Relaxed structures: Fm-3m MgS(100) on P-1 HfZrO4(001) [baddeleyite (001)]

2 cells of MgS(100) on 1 of HfZrO4(001), with [010] along [100]; the film is strained by +0.3% and −1.2% in the plane and +0.5% along its normal. The learned potential PET-MAD placed the film on the substrate, for up to three pairs of terminations. DFT then relaxed up to 6 Å on each side of the interface, with the rest of the substrate held and the rest of the film rigid, and the same atoms of each slab alone.

The interface (8 Hf, 14 Mg, 32 O, 14 S and 8 Zr atoms), relaxed in r2SCAN+rVV10:
76
Lattice="5.1182 0 0 0.0125 5.1936 0 0 0 51.2" pbc="T T F"
O 2.811 3.72 6.676
O 5.106 1.075 7.019
Zr 1.569 5.01 7.572
Hf 3.939 2.479 7.853
O 0.357 3.677 8.334
O 2.361 1.356 8.742
O 2.75 3.999 9.246
O 4.689 1.725 9.782
Hf 1.266 2.856 10.157
Zr 3.507 0.26 10.539
O 0.067 4.308 10.902
O 1.918 1.36 11.498
O 2.393 3.861 11.808
O 4.216 0.894 12.494
Zr 0.838 4.999 12.769
Hf 3.048 2.41 13.197
O 4.775 3.48 13.474
O 1.483 1.296 14.178
O 1.979 3.943 14.394
O 3.805 1.758 15.097
Hf 0.415 2.828 15.374
Zr 2.624 0.239 15.802
O 4.364 4.344 16.077
O 1.045 1.368 16.79
O 1.555 3.859 17.006
O 3.354 0.883 17.718
Zr 5.094 4.988 17.993
Hf 2.185 2.399 18.421
O 3.913 3.469 18.698
O 0.621 1.284 19.401
O 1.117 3.932 19.618
O 2.943 1.747 20.321
Hf 4.67 2.817 20.598
Zr 1.762 0.228 21.026
O 3.502 4.333 21.301
O 0.201 1.364 21.994
O 0.686 3.866 22.29
O 2.533 0.924 22.889
Zr 4.219 4.98 23.249
Hf 1.329 2.366 23.644
O 3.021 3.518 24.008
O 4.949 1.238 24.559
O 0.253 3.892 25.023
O 2.243 1.551 25.442
Hf 3.758 2.772 25.901
Zr 1.013 0.212 26.261
O 2.713 4.262 26.767
O 5.027 1.705 27.038
S 0.193 4.395 28.748
Mg 2.768 4.336 28.811
S 2.628 1.746 28.868
Mg 0.081 1.825 28.982
Mg 2.676 1.776 31.431
S 2.722 4.374 31.439
S 0.12 1.8 31.493
Mg 0.167 4.402 31.46
Mg 0.137 1.788 34.064
S 2.696 1.788 34.064
S 0.143 4.385 34.064
Mg 2.702 4.385 34.064
S 0.137 1.788 36.667
Mg 2.696 1.788 36.667
Mg 0.143 4.385 36.667
S 2.702 4.385 36.667
Mg 0.137 1.788 39.27
S 2.696 1.788 39.27
S 0.143 4.385 39.27
Mg 2.702 4.385 39.27
S 0.137 1.785 41.841
S 2.702 4.382 41.841
Mg 2.696 1.787 41.922
Mg 0.143 4.384 41.922
Mg 0.135 1.787 44.354
Mg 2.701 4.384 44.354
S 2.695 1.785 44.54
S 0.142 4.382 44.54

The strained slab of Fm-3m MgS(100) alone (14 Mg and 14 S atoms), relaxed in r2SCAN+rVV10:
28
Lattice="5.1182 0 0 0.0125 5.1936 0 0 0 28.8" pbc="T T F"
S 2.708 1.794 6.513
S 0.155 4.391 6.513
Mg 0.148 1.795 6.704
Mg 2.714 4.392 6.704
Mg 2.708 1.796 9.147
Mg 0.155 4.393 9.147
S 0.149 1.796 9.212
S 2.714 4.392 9.212
Mg 0.15 1.799 11.797
S 2.709 1.799 11.797
S 0.156 4.396 11.797
Mg 2.715 4.396 11.797
S 0.15 1.799 14.4
Mg 2.709 1.799 14.4
Mg 0.156 4.396 14.4
S 2.715 4.396 14.4
Mg 0.15 1.799 17.003
S 2.709 1.799 17.003
S 0.156 4.396 17.003
Mg 2.715 4.396 17.003
S 0.149 1.796 19.574
S 2.715 4.393 19.574
Mg 2.709 1.798 19.655
Mg 0.156 4.395 19.655
Mg 0.148 1.798 22.087
Mg 2.713 4.395 22.087
S 2.708 1.796 22.272
S 0.155 4.393 22.272

The interface (8 Hf, 14 Mg, 32 O, 14 S and 8 Zr atoms), relaxed in r2SCAN+rVV10:
76
Lattice="5.1182 0 0 0.0125 5.1936 0 0 0 51.2" pbc="T T F"
O 3.239 4.133 6.684
O 0.469 1.612 7.005
Hf 2.005 2.866 7.608
Zr 4.379 0.219 7.813
O 0.769 4.178 8.349
O 2.803 1.336 8.744
O 3.156 3.843 9.267
O 5.11 0.973 9.784
Zr 1.675 5.004 10.177
Hf 3.931 2.415 10.56
O 0.477 3.546 10.924
O 2.356 1.329 11.511
O 2.816 3.974 11.828
O 4.668 1.769 12.499
Hf 1.277 2.839 12.776
Zr 3.487 0.25 13.204
O 0.108 4.355 13.479
O 1.907 1.379 14.191
O 2.418 3.871 14.407
O 4.216 0.894 15.119
Zr 0.838 4.999 15.395
Hf 3.048 2.41 15.822
O 4.775 3.48 16.1
O 1.483 1.296 16.803
O 1.979 3.943 17.019
O 3.805 1.758 17.723
Hf 0.415 2.828 18
Zr 2.624 0.239 18.428
O 4.364 4.344 18.703
O 1.045 1.368 19.415
O 1.555 3.859 19.631
O 3.354 0.883 20.343
Zr 5.094 4.988 20.619
Hf 2.185 2.399 21.046
O 3.913 3.469 21.323
O 0.639 1.269 22.008
O 1.111 3.915 22.302
O 2.981 1.694 22.9
Hf 4.653 2.814 23.251
Zr 1.773 0.24 23.651
O 3.475 4.267 24.026
O 0.272 1.389 24.577
O 0.69 3.887 25.039
O 2.679 1.052 25.459
Zr 4.187 5.003 25.957
Hf 1.436 2.378 26.243
O 3.12 3.477 26.776
O 0.376 0.879 27.047
S 0.635 3.351 28.735
Mg 3.21 3.375 28.807
S 3.1 0.777 28.877
Mg 0.555 0.722 28.979
Mg 3.144 0.748 31.427
S 3.178 3.345 31.44
S 0.586 0.734 31.493
Mg 0.623 3.326 31.451
Mg 0.599 0.741 34.062
S 3.158 0.741 34.062
S 0.605 3.337 34.062
Mg 3.164 3.337 34.062
S 0.599 0.741 36.665
Mg 3.158 0.741 36.665
Mg 0.605 3.337 36.665
S 3.164 3.337 36.665
Mg 0.599 0.741 39.269
S 3.158 0.741 39.269
S 0.605 3.337 39.269
Mg 3.164 3.337 39.269
S 0.599 0.738 41.839
S 3.164 3.334 41.839
Mg 3.158 0.74 41.92
Mg 0.605 3.337 41.92
Mg 0.598 0.74 44.352
Mg 3.163 3.337 44.352
S 3.158 0.738 44.538
S 0.605 3.334 44.538
